Relaxed structures: β-Ga2O3/β-Al1.5In0.5O3 on β-Al0.5Ga1.5O3(010)

Each layer is strained to the substrate's lattice, and an alloy is one ordered cell. In a superlattice, the layers' middles were held while the interfaces relaxed.

A superlattice of the two layers (Al21Ga28In7O84), relaxed in r2SCAN:
140
Lattice="5.761 0 0 -2.9107 11.788 0 0 0 21.4389" pbc="T T T"
Al 4.299 0.995 0.058
O 0.117 1.802 0.08
O 2.72 1.86 0.076
O 0.055 5.813 0.073
O 2.8 6.092 0.07
O 0.139 9.794 0.062
O 2.666 9.924 0.079
Ga -1.463 10.738 0.053
O -1.35 7.87 1.394
O 1.423 3.71 1.522
O 4.312 3.917 1.528
Al 0.028 4.798 1.537
Al 2.866 7.084 1.514
O 1.389 8.063 1.475
O 4.278 0.066 1.558
Al 1.3 1.764 1.578
Al 1.512 10.006 1.576
O -1.441 11.72 1.603
In -0.067 7.779 3.033
Al 4.297 1 3.074
O 0.141 1.76 3.086
O 2.703 1.855 3.075
In 2.911 4.024 3.052
O 0.096 5.649 3.093
O 2.817 6.186 3.056
O 0.142 9.937 3.069
O 2.701 9.998 3.075
Al -1.462 10.776 3.09
O 4.287 0.11 4.604
Al 1.289 1.716 4.604
O 1.404 3.666 4.604
O 4.271 3.897 4.604
Al 0.004 4.738 4.604
Al 2.847 7.05 4.604
O -1.42 7.891 4.604
O 1.446 8.122 4.604
Al 1.561 10.072 4.604
O -1.437 11.678 4.604
Al 4.302 0.994 6.139
O 0.15 1.745 6.139
O 2.7 1.832 6.139
In 2.896 3.989 6.139
O 0.076 5.639 6.139
O 2.774 6.149 6.139
In -0.046 7.799 6.139
O 0.15 9.956 6.139
O 2.7 10.043 6.139
Al -1.452 10.794 6.139
O 4.284 0.084 7.664
Al 1.308 1.737 7.654
O 1.426 3.679 7.686
O 4.266 3.893 7.684
Al 0.008 4.721 7.654
Al 2.844 7.064 7.673
O -1.424 7.918 7.685
O 1.425 8.112 7.686
Al 1.555 10.041 7.658
O -1.442 11.682 7.674
O 0.113 1.806 9.145
O 0.056 5.656 9.149
Al 4.295 0.993 9.176
O 2.72 1.867 9.154
O 2.809 6.18 9.214
O 0.136 9.919 9.22
O 2.697 9.984 9.198
Al -1.465 10.76 9.18
In 2.935 4.033 9.255
In -0.089 7.772 9.266
O 4.28 0.054 10.682
Ga 1.297 1.793 10.703
Al 1.516 9.989 10.699
O -1.43 11.689 10.682
O 1.518 3.782 10.842
Ga -0.01 4.807 10.79
Al 2.844 7.016 10.786
O 1.387 8.034 10.821
O 4.205 3.886 10.903
O -1.384 7.833 10.904
Ga 4.297 1.029 12.242
O 2.799 5.954 12.207
O 0.133 9.784 12.222
O 2.655 9.927 12.204
Ga -1.469 10.724 12.24
O 0.148 1.881 12.262
O 2.722 2.003 12.287
Ga 2.935 3.993 12.33
O 0.051 5.883 12.276
Ga -0.098 7.817 12.325
O 4.269 0.047 13.801
Ga 1.337 1.846 13.788
O 1.561 3.853 13.805
O 4.155 3.967 13.818
Ga -0.009 4.844 13.797
Ga 2.859 6.935 13.777
O -1.319 7.85 13.821
O 1.291 7.945 13.801
Ga 1.523 9.933 13.781
O -1.433 11.72 13.789
Ga 4.314 1.062 15.327
O 0.147 1.951 15.327
O 2.735 2.038 15.327
Ga 2.963 4.017 15.327
O 0.026 5.851 15.327
O 2.824 5.937 15.327
Ga -0.113 7.771 15.327
O 0.115 9.75 15.327
O 2.703 9.837 15.327
Ga -1.464 10.726 15.327
O 4.279 0.043 16.855
Ga 1.342 1.877 16.855
O 1.57 3.856 16.855
O 4.158 3.943 16.855
Ga -0.009 4.832 16.855
Ga 2.859 6.956 16.855
O -1.308 7.845 16.855
O 1.28 7.932 16.855
Ga 1.508 9.911 16.855
O -1.429 11.744 16.855
Ga 2.952 4.002 18.342
Ga 4.295 1.047 18.403
O 0.147 1.894 18.385
O 2.723 2.022 18.384
O 0.056 5.885 18.369
O 2.827 5.949 18.405
Ga -0.101 7.799 18.366
O 0.119 9.766 18.388
O 2.69 9.845 18.405
Ga -1.47 10.725 18.382
O 1.513 3.806 19.832
O 4.239 3.923 19.764
Ga 1.282 1.813 19.948
Ga 0.009 4.885 19.9
Ga 2.87 7.007 19.915
O -1.279 7.854 19.898
O 1.285 7.967 19.922
O -1.432 11.704 19.925
O 4.275 0.086 19.977
Ga 1.513 9.961 19.953
In 2.964 3.997 21.403
Ga -0.074 7.803 21.406
